Relaxed structures from a DFT study of the aqueous cleavage of the Si-H bond of Si(SiH3)(PH2)(OH)-H (a cluster model of silicon with phosphorus) by water; 3 further explicit waters

They can include metastable forms and fragments. Learned potentials proposed many of the starting structures.

The reactants' complex (15 H, 5 O, 1 P and 2 Si atoms, singlet), relaxed in B3LYP-D4 in a continuum of water:
23
pbc="F F F"
O -1.369 0.3 0.619
Si -0.678 -1.007 1.377
Si 0.365 -0.184 3.308
P 0.787 -2.033 -0.027
H -1.709 -2.032 1.703
O -2.46 -0.085 -1.758
O 1.602 1.28 -2.136
O -0.165 -0.554 -3.14
O 0.327 2.392 0.016
H -1.824 0.162 -0.267
H 1.405 0.806 2.919
H 1.022 -1.303 4.033
H -0.598 0.481 4.229
H 1.864 -1.137 0.21
H 1.199 -2.988 0.944
H -2.89 0.71 -2.108
H -1.655 -0.221 -2.325
H 1.193 1.687 -1.33
H 2.395 0.826 -1.813
H 0.49 0.101 -2.785
H 0.102 -1.396 -2.738
H 0.902 2.514 0.788
H -0.304 1.682 0.281

The products' complex (15 H, 5 O, 1 P and 2 Si atoms, singlet), relaxed in B3LYP-D4 in a continuum of water:
23
pbc="F F F"
O -1.27 1.455 0.57
Si 0.04 0.809 1.34
Si 0.524 2.158 3.194
P 1.724 0.712 -0.188
H 1.405 -2.506 -1.483
O -1.982 -0.11 -1.543
O -1.299 -2.318 -0.022
O -0.245 -0.722 1.883
O 0.224 -0.127 -3.144
H -1.591 0.977 -0.238
H 0.825 3.543 2.742
H 1.718 1.627 3.904
H -0.613 2.21 4.154
H 2.066 2.089 -0.122
H 2.736 0.269 0.702
H -2.809 0.012 -2.034
H -1.253 -0.102 -2.216
H -0.593 -2.755 -0.523
H -1.637 -1.616 -0.628
H -0.595 -1.378 1.22
H 1.33 -3.236 -1.689
H 0.425 -1.025 -3.454
H 0.868 0.032 -2.424

An intermediate (15 H, 5 O, 1 P and 2 Si atoms, singlet), relaxed in B3LYP-D4 in a continuum of water:
23
pbc="F F F"
O 0.961 0.856 1.189
Si 0.089 1.706 -0.042
Si -1.571 0.575 -1.267
P -1.724 2.301 1.601
H 0.288 3.182 -0.149
O 1.958 -1.201 -1.755
O -0.831 -2.804 1.029
O 1.354 1.325 -1.236
O 1.451 -1.616 0.695
H 0.532 0.924 2.057
H -1.112 -0.21 -2.452
H -2.596 1.538 -1.763
H -2.293 -0.383 -0.377
H -0.883 2.903 2.583
H -1.89 1.088 2.333
H 1.663 -1.577 -0.32
H 1.305 -1.575 -2.367
H -0.926 -3.611 0.497
H -1.548 -2.221 0.727
H 1.723 -0.228 -1.668
H 2.203 1.767 -1.071
H 1.282 -0.634 0.952
H 0.564 -2.104 0.807

A reactant or product on its own (7 H, 2 O, 1 P and 2 Si atoms, singlet), relaxed in B3LYP-D4 in a continuum of water:
12
pbc="F F F"
O -1.935 -0.039 -0.565
Si -0.478 -0.278 0.191
O -0.361 -1.793 0.858
Si 1.146 -0.182 -1.492
P -0.301 1.241 1.861
H -2.729 0.124 -0.031
H -0.82 -1.984 1.691
H 1.089 1.143 -2.162
H 2.494 -0.357 -0.893
H 0.933 -1.244 -2.512
H -0.125 2.347 0.987
H 1.088 1.021 2.067
